Relaxed crystal structures

NaCuO2 (Cmcm), relaxed in r2SCAN+U:
{"group": "Cmcm", "cell": {"a": 2.728, "b": 6.283, "c": 10.641}, "sites": [["Cu", "4a", 0, 0, 0], ["Na", "4c", 0, 0.2486, 0.25], ["O", "8f", 0, 0.5464, 0.1117]]}

NaCuO2 (Pnnm), relaxed in r2SCAN:
{"group": "Pnnm", "cell": {"a": 5.817, "b": 5.646, "c": 2.732}, "sites": [["Na", "2a", 0, 0, 0], ["Cu", "2c", 0, 0.5, 0], ["O", "4g", 0.6249, 0.1746, 0]]}

NaCuO2 (Amm2), relaxed in r2SCAN+U:
{"group": "Amm2", "cell": {"a": 5.385, "b": 2.722, "c": 6.327}, "sites": [["Na", "2a", 0, 0, 0], ["Cu", "2b", 0.5, 0, 0.21], ["O", "4c", 0.2728, 0, 0.7074]]}
